Relaxed crystal structures

YTaO4 (C2/c), relaxed in r2SCAN:
{"group": "C2/c", "cell": {"a": 6.99, "b": 10.966, "c": 5.06, "beta": 130.65}, "sites": [["Y", "4e", 0, 0.1314, 0.25], ["Ta", "4e", 0, 0.6018, 0.25], ["O", "8f", 0.1575, 0.2903, 0.6607], ["O", "8f", 0.2426, 0.4686, 0.2118]]}

Sr3MgTa2O9 (P-3m1), relaxed in r2SCAN:
{"group": "P-3m1", "cell": {"a": 5.656, "c": 6.954}, "sites": [["Sr", "1a", 0, 0, 0], ["Sr", "2d", "1/3", "2/3", 0.3376], ["Mg", "1b", 0, 0, 0.5], ["Ta", "2d", "1/3", "2/3", 0.8209], ["O", "3e", 0.5, 0, 0], ["O", "6i", 0.1692, 0.8308, 0.672]]}

LaTaO4 (Cmc21), relaxed in r2SCAN:
{"group": "Cmc2_1", "cell": {"a": 3.952, "b": 14.707, "c": 5.649}, "sites": [["La", "4a", 0, 0.1712, 0], ["Ta", "4a", 0, 0.4148, 0.0473], ["O", "4a", 0, 0.0865, 0.5801], ["O", "4a", 0, 0.301, 0.2536], ["O", "4a", 0, 0.3367, 0.7804], ["O", "4a", 0, 0.4692, 0.3901]]}

Ba3SrTa2O9 (P63/m), relaxed in r2SCAN:
{"group": "P6_3/m", "cell": {"a": 6.084, "c": 15.465}, "sites": [["Ba", "2a", 0, 0, 0.25], ["Ba", "4f", "1/3", "2/3", 0.1194], ["Sr", "2b", 0, 0, 0], ["Ta", "4f", "1/3", "2/3", 0.6544], ["O", "6h", 0.4758, 0.0452, 0.25], ["O", "12i", 0.1147, 0.3551, 0.5986]]}
